Relaxed structures from a DFT study of Mn at the Σ5 (001) twist grain boundary in fcc Ir

They can include metastable forms and reference structures, such as a clean host or a free molecule. Learned potentials proposed many of the starting structures, and made any amorphous part.

A periodic cell (139 Ir and 1 Mn atoms, net moment 3.5 μB), relaxed in r2SCAN with the first 20 atoms held:
140
Lattice="6.0794 6.0794 0 -6.0794 6.0794 0 -1.2228 -2.4329 27.4378" pbc="T T T"
Ir -0.001 0.001 0.864
Ir -0.001 6.08 0.864
Ir -1.23 2.445 1.172
Ir 1.23 3.635 1.172
Ir -2.444 4.85 1.172
Ir 3.635 4.849 1.172
Ir -3.634 7.31 1.171
Ir 2.445 7.31 1.171
Ir -1.23 8.524 1.172
Ir 1.23 9.714 1.172
Ir -1.815 -0.624 26.271
Ir -0.621 1.839 26.271
Ir -3.026 3.052 26.274
Ir 3.053 3.052 26.274
Ir -5.492 4.243 26.271
Ir 0.587 4.243 26.271
Ir -1.815 5.455 26.271
Ir -0.621 7.919 26.271
Ir -4.259 6.686 26.572
Ir 1.82 6.686 26.572
Ir 0.607 1.811 3
Ir -3.039 3.04 3.04
Ir 3.04 3.04 3.04
Ir -0.604 4.269 3.002
Ir -4.266 5.473 3.002
Ir 1.814 5.473 3.002
Ir -1.811 6.686 3.002
Ir 4.269 6.686 3.002
Ir 0.606 7.89 3.001
Ir -0.604 10.347 3.001
Ir 0.002 0 4.939
Ir -1.203 2.434 4.94
Ir 1.206 3.645 4.94
Ir -2.432 4.875 4.939
Ir 3.646 4.875 4.939
Ir 0.002 6.08 4.939
Ir -3.642 7.284 4.939
Ir 2.436 7.285 4.939
Ir -1.203 8.515 4.94
Ir 1.207 9.726 4.94
Ir 0.625 1.821 6.861
Ir -3.038 3.04 6.859
Ir 3.042 3.04 6.862
Ir -0.62 4.257 6.862
Ir -4.256 5.458 6.861
Ir 1.823 5.457 6.862
Ir -1.819 6.701 6.861
Ir 4.259 6.701 6.861
Ir 0.624 7.902 6.861
Ir -0.621 10.338 6.862
Ir 0.002 0 8.78
Ir -1.204 2.43 8.786
Ir 1.206 3.644 8.784
Ir -2.428 4.873 8.786
Ir 3.646 4.875 8.784
Ir 0.002 6.079 8.78
Ir -3.642 7.283 8.784
Ir 2.433 7.285 8.785
Ir -1.201 8.514 8.784
Ir 1.209 9.728 8.785
Ir -1.811 0.612 10.715
Ir 0.608 1.81 10.726
Ir -3.037 3.039 10.683
Ir 3.043 3.039 10.692
Ir -0.609 4.268 10.716
Ir -4.264 5.467 10.714
Ir 1.812 5.473 10.725
Ir -1.807 6.685 10.725
Ir 0.614 7.892 10.717
Ir -0.603 10.35 10.726
Ir 1.234 3.642 12.546
Ir 3.642 4.847 12.544
Ir -3.636 7.31 12.546
Ir -1.227 8.518 12.546
Ir -1.228 2.442 12.553
Ir -4.844 3.638 12.554
Ir -2.441 4.846 12.554
Ir 2.449 7.311 12.556
Ir 0.004 -0.002 12.855
Ir 0.004 6.078 12.857
Ir -3.047 3.04 14.597
Mn 3.033 3.04 14.597
Ir -0.59 1.82 14.895
Ir -5.508 4.259 14.893
Ir 0.577 4.266 14.88
Ir -1.825 5.499 14.891
Ir 4.26 5.493 14.879
Ir -4.274 6.667 14.878
Ir 1.81 6.661 14.89
Ir -0.596 7.892 14.883
Ir -2.435 1.222 16.721
Ir 1.229 2.429 16.717
Ir -1.233 3.653 16.717
Ir 2.422 4.847 16.72
Ir -3.662 4.856 16.721
Ir -2.439 7.31 16.721
Ir 1.22 8.505 16.72
Ir -1.242 9.728 16.715
Ir -0.006 0.001 16.759
Ir -0.006 6.081 16.76
Ir -1.844 -0.606 18.656
Ir -0.62 1.828 18.663
Ir -3.048 3.039 18.658
Ir 3.032 3.039 18.651
Ir 0.601 4.243 18.656
Ir -5.472 4.25 18.662
Ir -1.837 5.466 18.662
Ir -4.249 6.685 18.663
Ir 1.822 6.692 18.669
Ir -0.613 7.915 18.656
Ir -0.005 -0.008 20.588
Ir -2.429 1.226 20.58
Ir -4.875 2.419 20.581
Ir 1.202 2.423 20.579
Ir -1.225 3.658 20.573
Ir -3.656 4.862 20.58
Ir 2.426 4.864 20.578
Ir -0.005 6.071 20.588
Ir -2.433 7.303 20.578
Ir -1.223 9.733 20.571
Ir -1.826 -0.598 22.503
Ir -0.616 1.815 22.503
Ir -3.056 3.043 22.499
Ir 3.024 3.042 22.495
Ir -5.465 4.25 22.503
Ir 0.614 4.252 22.503
Ir -1.829 5.483 22.503
Ir -4.261 6.687 22.508
Ir 1.821 6.687 22.508
Ir -0.615 7.893 22.503
Ir 0.008 0.001 24.447
Ir -2.449 1.215 24.443
Ir -4.865 2.422 24.441
Ir 1.214 2.424 24.439
Ir -1.222 3.646 24.4
Ir -3.652 4.873 24.44
Ir 2.429 4.873 24.438
Ir 0.007 6.08 24.447
Ir -2.451 7.295 24.442
Ir -1.222 9.724 24.399

A periodic cell (139 Ir and 1 Mn atoms, net moment 3.5 μB), relaxed in r2SCAN with the first 20 atoms held:
140
Lattice="6.0794 6.0794 0 -6.0794 6.0794 0 -1.2228 -2.4329 27.4378" pbc="T T T"
Ir -0.001 0.001 0.864
Ir -0.001 6.08 0.864
Ir -1.23 2.445 1.172
Ir 1.23 3.635 1.172
Ir -2.444 4.85 1.172
Ir 3.635 4.849 1.172
Ir -3.634 7.31 1.171
Ir 2.445 7.31 1.171
Ir -1.23 8.524 1.172
Ir 1.23 9.714 1.172
Ir -1.815 -0.624 26.271
Ir -0.621 1.839 26.271
Ir -3.026 3.052 26.274
Ir 3.053 3.052 26.274
Ir -5.492 4.243 26.271
Ir 0.587 4.243 26.271
Ir -1.815 5.455 26.271
Ir -0.621 7.919 26.271
Ir -4.259 6.686 26.572
Ir 1.82 6.686 26.572
Ir 0.605 1.811 3.001
Ir -3.039 3.04 3.038
Ir 3.041 3.04 3.038
Ir -0.605 4.269 3.001
Ir -4.266 5.475 3.002
Ir 1.813 5.473 3.002
Ir -1.81 6.686 3.002
Ir 4.269 6.685 3.002
Ir 0.607 7.889 3
Ir -0.603 10.347 3.002
Ir 0.002 0 4.942
Ir -1.204 2.434 4.94
Ir 1.204 3.644 4.939
Ir -2.434 4.877 4.939
Ir 3.647 4.874 4.94
Ir 0.001 6.08 4.939
Ir -3.644 7.285 4.94
Ir 2.437 7.283 4.939
Ir -1.202 8.515 4.939
Ir 1.207 9.725 4.94
Ir 0.624 1.823 6.863
Ir -3.038 3.04 6.861
Ir 3.042 3.04 6.861
Ir -0.624 4.26 6.862
Ir -4.255 5.458 6.863
Ir 1.821 5.455 6.861
Ir -1.818 6.705 6.861
Ir 4.259 6.701 6.863
Ir 0.627 7.899 6.861
Ir -0.62 10.336 6.864
Ir 0.002 0 8.783
Ir -1.199 2.433 8.785
Ir 1.211 3.654 8.778
Ir -2.425 4.87 8.779
Ir 3.648 4.878 8.785
Ir 0.002 6.08 8.775
Ir -3.645 7.281 8.785
Ir 2.428 7.289 8.779
Ir -1.207 8.505 8.779
Ir 1.204 9.726 8.785
Ir -1.803 0.608 10.721
Ir 0.611 1.805 10.723
Ir -3.036 3.039 10.684
Ir 3.043 3.039 10.684
Ir -0.61 4.266 10.722
Ir -4.273 5.471 10.721
Ir 1.815 5.467 10.72
Ir -1.812 6.692 10.72
Ir 0.614 7.894 10.721
Ir -0.606 10.354 10.722
Ir 1.222 3.62 12.549
Ir -2.46 4.859 12.548
Ir 2.466 7.299 12.549
Ir -1.215 8.54 12.549
Ir -1.222 2.454 12.56
Ir -4.85 3.626 12.56
Ir 3.626 4.852 12.559
Ir -3.62 7.306 12.562
Mn 0.002 -0.002 12.844
Ir 0.005 6.078 12.846
Ir -3.046 3.04 14.589
Ir 3.035 3.04 14.586
Ir -0.609 1.808 14.898
Ir -5.484 4.271 14.896
Ir 0.592 4.271 14.888
Ir -1.811 5.483 14.885
Ir 4.268 5.479 14.893
Ir -4.279 6.682 14.893
Ir 1.799 6.677 14.883
Ir -0.606 7.887 14.89
Ir -2.439 1.225 16.718
Ir 1.226 2.432 16.716
Ir -1.231 3.653 16.722
Ir -3.654 4.853 16.718
Ir 2.42 4.856 16.728
Ir -2.434 7.303 16.727
Ir 1.224 8.505 16.725
Ir -1.235 9.727 16.712
Ir -0.004 0.001 16.753
Ir -0.004 6.081 16.76
Ir -1.841 -0.604 18.658
Ir -0.609 1.834 18.657
Ir -3.046 3.039 18.654
Ir 3.034 3.039 18.654
Ir -5.479 4.244 18.657
Ir 0.605 4.247 18.657
Ir -1.839 5.471 18.656
Ir -4.25 6.684 18.665
Ir 1.828 6.688 18.663
Ir -0.614 7.912 18.656
Ir -0.003 -0.008 20.588
Ir -2.431 1.225 20.58
Ir -4.875 2.424 20.582
Ir 1.205 2.423 20.581
Ir -1.221 3.654 20.574
Ir -3.652 4.863 20.58
Ir 2.428 4.865 20.581
Ir -0.003 6.072 20.59
Ir -2.431 7.304 20.581
Ir -1.222 9.734 20.573
Ir -1.826 -0.597 22.503
Ir -0.614 1.814 22.503
Ir -3.055 3.043 22.499
Ir 3.025 3.043 22.499
Ir -5.465 4.252 22.503
Ir 0.616 4.252 22.503
Ir -1.826 5.481 22.503
Ir -4.259 6.687 22.508
Ir 1.82 6.688 22.508
Ir -0.615 7.893 22.503
Ir 0.008 0.001 24.445
Ir -2.449 1.215 24.443
Ir -4.865 2.423 24.439
Ir 1.214 2.422 24.441
Ir -1.221 3.646 24.399
Ir -3.651 4.874 24.44
Ir 2.428 4.872 24.439
Ir 0.008 6.081 24.446
Ir -2.449 7.295 24.442
Ir -1.221 9.726 24.4

A slab (139 Ir and 1 Mn atoms, net moment 2.6 μB), relaxed in r2SCAN with the first 20 atoms held:
140
Lattice="6.0794 6.0794 0 -6.0794 6.0794 0 0 0 38.07" pbc="T T F"
Ir -0.622 1.843 17.868
Ir -3.026 3.053 17.868
Ir 3.053 3.053 17.868
Ir 0.588 4.247 17.868
Ir -1.816 5.457 17.868
Ir 4.263 5.458 17.868
Ir -0.622 7.922 17.868
Ir 0.588 10.327 17.868
Ir -4.258 6.689 18.172
Ir 1.821 6.69 18.172
Ir -1.219 3.65 19.899
Ir -1.219 9.73 19.899
Ir 0.013 1.208 20.204
Ir 2.418 2.418 20.204
Ir -4.856 4.882 20.204
Ir 1.223 4.883 20.204
Ir -2.451 6.092 20.204
Ir 3.628 6.093 20.204
Ir 0.013 7.287 20.204
Ir 2.418 8.497 20.204
Ir -0.611 1.827 6.495
Ir -3.043 3.043 6.495
Ir 3.037 3.043 6.495
Ir 0.605 4.257 6.495
Ir -1.827 5.473 6.495
Ir 4.252 5.473 6.495
Ir -4.259 6.69 6.493
Ir 1.821 6.69 6.493
Ir -0.611 7.906 6.495
Ir 0.605 10.336 6.495
Ir -0.003 0.004 8.31
Ir 1.215 2.434 8.311
Ir -1.219 3.65 8.308
Ir -3.653 4.866 8.311
Ir 2.427 4.866 8.311
Ir -0.003 6.084 8.31
Ir -2.435 7.296 8.31
Ir 3.644 7.296 8.31
Ir 1.215 8.513 8.311
Ir -1.219 9.73 8.308
Ir -0.611 1.826 10.25
Ir -3.043 3.042 10.249
Ir 3.037 3.042 10.249
Ir 0.605 4.259 10.249
Ir -1.827 5.474 10.25
Ir 4.253 5.474 10.25
Ir -0.611 7.905 10.25
Ir 0.605 10.338 10.249
Ir -4.259 6.69 10.255
Ir 1.821 6.69 10.255
Ir 1.206 2.433 12.18
Ir -1.219 3.65 12.172
Ir -3.644 4.867 12.18
Ir 2.435 4.867 12.179
Ir -0.002 6.075 12.179
Ir -2.436 7.305 12.18
Ir 3.643 7.305 12.179
Ir 1.206 8.513 12.179
Ir -1.219 9.73 12.172
Ir -0.001 12.154 12.18
Ir -0.613 1.817 14.096
Ir 3.026 3.045 14.095
Ir 0.616 4.255 14.096
Ir -1.825 5.484 14.096
Ir 4.254 5.484 14.096
Ir -4.259 6.69 14.1
Ir 1.821 6.69 14.1
Ir -0.613 7.896 14.096
Ir 3.026 9.125 14.095
Ir 0.616 10.334 14.095
Ir 1.214 2.424 16.036
Ir -1.219 3.65 15.995
Ir -3.652 4.876 16.036
Ir 2.427 4.876 16.035
Ir -6.071 6.083 16.036
Ir 0.008 6.083 16.036
Ir -2.446 7.297 16.036
Ir 3.633 7.297 16.036
Ir 1.214 8.503 16.035
Ir -1.219 9.73 15.995
Ir -1.825 1.837 22.036
Ir 0.594 3.043 22.036
Ir -3.033 4.258 22.036
Ir 3.045 4.258 22.036
Ir -0.613 5.464 22.036
Ir -1.825 7.919 22.035
Ir 0.596 9.122 22.036
Ir -0.614 11.541 22.035
Ir -4.259 6.69 22.075
Ir 1.821 6.69 22.077
Ir -0.014 1.215 23.977
Ir 2.425 2.444 23.977
Ir -1.219 3.65 23.969
Ir 1.211 4.858 23.977
Ir -2.425 6.086 23.977
Ir 3.654 6.08 23.978
Ir -0.012 7.299 23.978
Ir 2.43 8.522 23.977
Ir -1.219 9.73 23.968
Ir 1.216 10.936 23.977
Ir 0.604 3.034 25.891
Ir -3.042 4.267 25.891
Ir 3.042 4.268 25.888
Ir -0.602 5.469 25.889
Ir -4.259 6.69 25.909
Ir 1.821 6.69 25.897
Ir -1.836 7.907 25.891
Ir 4.243 7.911 25.889
Ir 0.599 9.112 25.888
Ir -0.602 11.553 25.891
Ir 0.003 1.216 27.826
Ir 2.427 2.428 27.825
Ir -1.219 3.65 27.812
Ir -4.865 4.873 27.825
Ir 1.21 4.866 27.817
Ir -2.441 6.084 27.826
Ir 3.644 6.078 27.817
Ir -0.003 7.302 27.817
Ir 2.432 8.514 27.817
Ir -1.219 9.73 27.812
Ir 0.605 3.049 29.747
Ir -3.043 4.251 29.747
Ir 5.46 5.475 29.748
Mn -4.259 6.69 29.742
Ir -1.819 7.905 29.748
Ir -1.81 1.813 29.763
Ir 3.023 4.242 29.762
Ir -0.629 5.488 29.763
Ir 1.821 6.69 29.756
Ir 0.619 9.138 29.762
Ir -4.851 4.909 31.548
Ir -3.667 8.471 31.548
Ir 0.041 1.202 31.55
Ir -1.219 3.65 31.567
Ir 1.198 4.866 31.571
Ir -2.479 6.099 31.55
Ir 3.642 6.068 31.572
Ir -0.001 7.312 31.572
Ir 2.443 8.514 31.571
Ir -1.219 9.73 31.568

A slab (139 Ir and 1 Mn atoms, net moment 3.5 μB), relaxed in r2SCAN with the first 20 atoms held:
140
Lattice="6.0794 6.0794 0 -6.0794 6.0794 0 0 0 38.07" pbc="T T F"
Ir -0.622 1.843 17.868
Ir -3.026 3.053 17.868
Ir 3.053 3.053 17.868
Ir 0.588 4.247 17.868
Ir -1.816 5.457 17.868
Ir 4.263 5.458 17.868
Ir -0.622 7.922 17.868
Ir 0.588 10.327 17.868
Ir -4.258 6.689 18.172
Ir 1.821 6.69 18.172
Ir -1.219 3.65 19.899
Ir -1.219 9.73 19.899
Ir 0.013 1.208 20.204
Ir 2.418 2.418 20.204
Ir -4.856 4.882 20.204
Ir 1.223 4.883 20.204
Ir -2.451 6.092 20.204
Ir 3.628 6.093 20.204
Ir 0.013 7.287 20.204
Ir 2.418 8.497 20.204
Ir -0.611 1.826 6.495
Ir -3.043 3.043 6.495
Ir 3.037 3.043 6.495
Ir 0.605 4.256 6.495
Ir -1.827 5.473 6.495
Ir 4.252 5.473 6.495
Ir -4.259 6.689 6.493
Ir 1.821 6.689 6.493
Ir -0.611 7.906 6.495
Ir 0.605 10.336 6.495
Ir -0.003 0.004 8.31
Ir 1.215 2.433 8.31
Ir -1.219 3.65 8.308
Ir -3.653 4.866 8.31
Ir 2.427 4.866 8.31
Ir -0.003 6.083 8.31
Ir -2.435 7.295 8.31
Ir 3.644 7.295 8.31
Ir 1.215 8.513 8.31
Ir -1.219 9.729 8.308
Ir -0.611 1.825 10.249
Ir 3.037 3.041 10.249
Ir 0.605 4.258 10.249
Ir -1.827 5.474 10.249
Ir 4.253 5.474 10.249
Ir -0.611 7.905 10.249
Ir 3.037 9.121 10.249
Ir 0.605 10.338 10.249
Ir -4.259 6.69 10.255
Ir 1.821 6.689 10.255
Ir 1.206 2.433 12.179
Ir -1.219 3.65 12.172
Ir -3.644 4.867 12.179
Ir 2.435 4.867 12.179
Ir -0.002 6.075 12.179
Ir -2.437 7.305 12.179
Ir 3.643 7.305 12.179
Ir 1.206 8.512 12.179
Ir -1.219 9.729 12.172
Ir -0.001 12.154 12.179
Ir -0.613 1.816 14.096
Ir 3.026 3.045 14.095
Ir 0.616 4.255 14.095
Ir -1.825 5.484 14.096
Ir 4.254 5.484 14.096
Ir -4.259 6.69 14.1
Ir 1.821 6.69 14.1
Ir -0.613 7.896 14.096
Ir 3.026 9.124 14.095
Ir 0.616 10.334 14.095
Ir 1.214 2.424 16.035
Ir -1.219 3.65 15.994
Ir -3.652 4.876 16.035
Ir 2.427 4.876 16.035
Ir -6.072 6.083 16.036
Ir 0.008 6.083 16.036
Ir -2.446 7.297 16.036
Ir 3.633 7.297 16.036
Ir 1.214 8.503 16.035
Ir -1.219 9.73 15.995
Ir -1.827 1.839 22.036
Ir 0.593 3.041 22.037
Ir -3.032 4.259 22.037
Ir 3.046 4.257 22.036
Ir -0.612 5.462 22.036
Ir -1.825 7.917 22.037
Ir 0.595 9.123 22.036
Ir -0.614 11.543 22.037
Ir -4.259 6.69 22.074
Ir 1.821 6.69 22.074
Ir -0.016 1.215 23.975
Ir 2.426 2.443 23.976
Ir -1.219 3.65 23.971
Ir 1.215 4.854 23.975
Ir -2.422 6.086 23.975
Ir 3.653 6.085 23.976
Ir -0.012 7.295 23.976
Ir 2.425 8.526 23.975
Ir -1.219 9.73 23.969
Ir 1.215 10.937 23.976
Ir 0.6 3.026 25.895
Ir -3.038 4.275 25.895
Ir 3.037 4.263 25.894
Ir -0.595 5.469 25.895
Ir 5.473 5.474 25.894
Ir -4.259 6.69 25.897
Ir 1.82 6.69 25.896
Ir -1.832 7.907 25.894
Ir 4.236 7.911 25.895
Ir 0.604 9.117 25.894
Ir 0 1.222 27.815
Ir 2.434 2.436 27.82
Ir -1.219 3.65 27.818
Ir 1.209 4.87 27.814
Ir -2.439 6.079 27.815
Ir 3.646 6.077 27.822
Ir -0.005 7.304 27.822
Ir 2.432 8.511 27.814
Ir -1.219 9.73 27.826
Ir 1.206 10.944 27.82
Ir 0.605 3.036 29.744
Ir -3.043 4.265 29.744
Ir -0.604 5.475 29.747
Ir -4.259 6.69 29.748
Ir 1.82 6.69 29.746
Ir 4.245 7.906 29.747
Ir 3.056 4.245 29.773
Ir -1.814 7.928 29.774
Ir 0.584 9.135 29.773
Ir -0.625 11.532 29.774
Ir -0.021 1.201 31.566
Ir 2.395 2.418 31.57
Ir -1.219 3.65 31.558
Ir 1.231 4.848 31.567
Ir -4.834 4.883 31.57
Ir -2.417 6.1 31.566
Ir 3.628 6.113 31.57
Ir 0.013 7.267 31.57
Ir 2.41 8.532 31.567
Mn -1.219 9.73 31.805

A slab (140 Ir and 1 Mn atoms, net moment 4.2 μB), relaxed in r2SCAN with the first 20 atoms held:
141
Lattice="6.0794 6.0794 0 -6.0794 6.0794 0 0 0 38.07" pbc="T T F"
Ir -0.622 1.843 17.868
Ir -3.026 3.053 17.868
Ir 3.053 3.053 17.868
Ir 0.588 4.247 17.868
Ir -1.816 5.457 17.868
Ir 4.263 5.458 17.868
Ir -0.622 7.922 17.868
Ir 0.588 10.327 17.868
Ir -4.258 6.689 18.172
Ir 1.821 6.69 18.172
Ir -1.219 3.65 19.899
Ir -1.219 9.73 19.899
Ir 0.013 1.208 20.204
Ir 2.418 2.418 20.204
Ir -4.856 4.882 20.204
Ir 1.223 4.883 20.204
Ir -2.451 6.092 20.204
Ir 3.628 6.093 20.204
Ir 0.013 7.287 20.204
Ir 2.418 8.497 20.204
Ir -0.612 1.827 6.495
Ir -3.044 3.044 6.495
Ir 3.036 3.043 6.495
Ir 0.604 4.257 6.495
Ir -1.828 5.474 6.495
Ir 4.251 5.474 6.495
Ir -4.259 6.69 6.493
Ir 1.82 6.69 6.493
Ir -0.612 7.906 6.495
Ir 0.604 10.336 6.495
Ir -0.004 0.004 8.31
Ir 1.214 2.434 8.311
Ir -1.22 3.65 8.308
Ir -3.654 4.867 8.311
Ir 2.426 4.867 8.31
Ir -0.004 6.084 8.31
Ir -2.436 7.296 8.31
Ir 3.643 7.296 8.31
Ir 1.214 8.513 8.31
Ir -1.22 9.73 8.308
Ir -0.612 1.826 10.249
Ir 3.036 3.042 10.249
Ir 0.604 4.259 10.249
Ir -1.828 5.475 10.249
Ir 4.252 5.475 10.249
Ir -0.612 7.905 10.249
Ir 3.036 9.121 10.249
Ir 0.604 10.338 10.249
Ir -4.26 6.69 10.255
Ir 1.82 6.69 10.255
Ir 1.205 2.433 12.179
Ir -1.22 3.65 12.172
Ir -3.645 4.867 12.179
Ir 2.435 4.867 12.179
Ir -0.002 6.075 12.179
Ir -2.437 7.305 12.179
Ir 3.642 7.305 12.179
Ir 1.205 8.513 12.179
Ir -1.22 9.73 12.172
Ir -0.002 12.154 12.179
Ir -0.614 1.816 14.096
Ir 3.025 3.045 14.096
Ir 0.615 4.255 14.096
Ir -1.826 5.484 14.096
Ir 4.254 5.484 14.096
Ir -4.259 6.69 14.1
Ir 1.82 6.69 14.1
Ir -0.614 7.896 14.096
Ir 3.025 9.125 14.095
Ir 0.615 10.334 14.095
Ir 1.214 2.424 16.035
Ir -1.22 3.65 15.995
Ir -3.652 4.876 16.035
Ir 2.427 4.877 16.035
Ir -6.072 6.083 16.036
Ir 0.007 6.083 16.036
Ir -2.446 7.297 16.036
Ir 3.633 7.297 16.036
Ir 1.214 8.503 16.035
Ir -1.219 9.73 15.995
Ir -1.826 1.839 22.035
Ir 0.595 3.042 22.037
Ir -3.033 4.258 22.036
Ir 3.046 4.258 22.037
Ir -0.613 5.461 22.035
Ir -1.825 7.918 22.035
Ir 0.594 9.123 22.035
Ir -0.613 11.542 22.036
Ir -4.258 6.69 22.077
Ir 1.819 6.69 22.076
Ir -0.014 1.216 23.977
Ir 2.427 2.445 23.976
Ir -1.219 3.65 23.97
Ir 1.215 4.856 23.976
Ir -2.423 6.085 23.975
Ir 3.654 6.085 23.976
Ir -0.014 7.295 23.977
Ir 2.425 8.524 23.974
Ir -1.219 9.73 23.972
Ir 1.215 10.936 23.975
Ir 0.605 3.034 25.891
Ir -3.042 4.266 25.888
Ir 3.037 4.266 25.893
Ir -0.603 5.471 25.893
Ir 5.475 5.474 25.891
Ir -4.257 6.691 25.9
Ir 1.82 6.69 25.9
Ir -1.834 7.908 25.892
Ir 4.244 7.906 25.892
Ir 0.602 9.116 25.892
Ir -0.004 1.219 27.819
Ir 2.429 2.437 27.826
Ir -1.217 3.656 27.807
Ir 1.214 4.866 27.826
Ir -2.441 6.083 27.813
Ir 3.645 6.08 27.827
Ir -0.004 7.298 27.818
Ir 2.435 8.513 27.813
Ir -1.221 9.73 27.82
Ir 1.21 10.94 27.812
Ir -1.82 1.835 29.753
Ir 0.602 3.044 29.766
Ir -3.043 4.257 29.754
Ir 3.037 4.256 29.771
Ir -0.622 5.479 29.754
Ir 5.468 5.475 29.766
Ir -4.264 6.681 29.754
Ir 1.819 6.692 29.768
Ir -1.824 7.905 29.767
Ir 0.612 9.118 29.753
Ir -0.003 1.218 31.578
Ir 2.421 2.42 31.599
Ir -1.226 3.652 31.576
Ir -4.859 4.865 31.574
Ir 1.197 4.872 31.599
Ir -2.438 6.076 31.575
Ir 3.65 6.099 31.6
Ir -0.003 7.297 31.579
Ir 2.43 8.521 31.575
Ir -1.203 9.724 31.602
Mn 3.038 4.259 33.336
